Relaxed structures: Bi2Te2Se on MoTe2

In the stack, the two sheets are strained by up to about 3% to share a cell.

The stack (Bi18Mo13Se9Te44), relaxed in r2SCAN+rVV10:
84
Lattice="12.8176 0 0 -6.4088 11.1004 0 0 0 28.5925" pbc="T T F"
Te 7.394 0.285 7.004
Te 3.944 1.138 7.005
Te 0.494 1.993 7.002
Te 9.86 2.847 7.003
Te 6.409 3.7 7.005
Te 2.958 4.554 7.005
Te -0.492 5.409 7.005
Te 8.874 6.262 7.005
Te 5.423 7.115 7.005
Te 1.971 7.97 7.005
Te -1.479 8.823 7.006
Te -4.929 9.676 7.003
Te 4.436 10.531 7.001
Mo 9.366 0.856 8.79
Mo 5.915 1.709 8.798
Mo 2.467 2.561 8.794
Mo -0.983 3.416 8.792
Mo 8.381 4.27 8.797
Mo 4.93 5.123 8.798
Mo 1.48 5.978 8.798
Mo -1.971 6.83 8.799
Mo 7.394 7.683 8.795
Mo 3.942 8.539 8.793
Mo 0.492 9.394 8.798
Mo -2.959 10.245 8.796
Mo -6.409 11.099 8.787
Te 7.397 0.289 10.589
Te 3.942 1.134 10.59
Te 0.495 1.986 10.574
Te 9.867 2.847 10.581
Te 6.411 3.701 10.594
Te 2.958 4.551 10.592
Te -0.488 5.405 10.591
Te 8.874 6.261 10.593
Te 5.418 7.119 10.589
Te 1.971 7.974 10.591
Te -1.481 8.823 10.595
Te -4.937 9.675 10.581
Te 4.435 10.537 10.572
Te 0.308 2.644 14.345
Te 4.584 2.64 14.334
Te 8.848 2.636 14.34
Te -1.829 6.34 14.334
Te 2.446 6.335 14.335
Te 6.722 6.335 14.335
Te -3.954 10.04 14.34
Te 0.309 10.032 14.335
Te 4.584 10.031 14.347
Bi 0.311 0.169 16.115
Bi 4.581 0.169 16.11
Bi 8.852 0.17 16.113
Bi -1.825 3.871 16.112
Bi 2.448 3.872 16.111
Bi 6.718 3.869 16.111
Bi -3.961 7.568 16.11
Bi 0.31 7.572 16.108
Bi 4.583 7.57 16.112
Se 2.446 1.401 17.968
Se 6.722 1.403 17.97
Se 10.992 1.404 17.966
Se 0.309 5.102 17.968
Se 4.582 5.103 17.971
Se 8.855 5.105 17.969
Se -1.826 8.804 17.969
Se 2.446 8.804 17.968
Se 6.717 8.806 17.968
Bi 0.309 2.638 19.832
Bi 4.582 2.638 19.831
Bi 8.854 2.637 19.831
Bi -1.826 6.337 19.832
Bi 2.446 6.337 19.831
Bi 6.72 6.336 19.831
Bi -3.962 10.037 19.832
Bi 0.309 10.036 19.831
Bi 4.583 10.036 19.832
Te 0.31 0.17 21.597
Te 4.582 0.169 21.598
Te 8.855 0.17 21.597
Te -1.826 3.87 21.598
Te 2.446 3.87 21.597
Te 6.719 3.87 21.597
Te -3.962 7.57 21.598
Te 0.31 7.57 21.598
Te 4.582 7.571 21.597
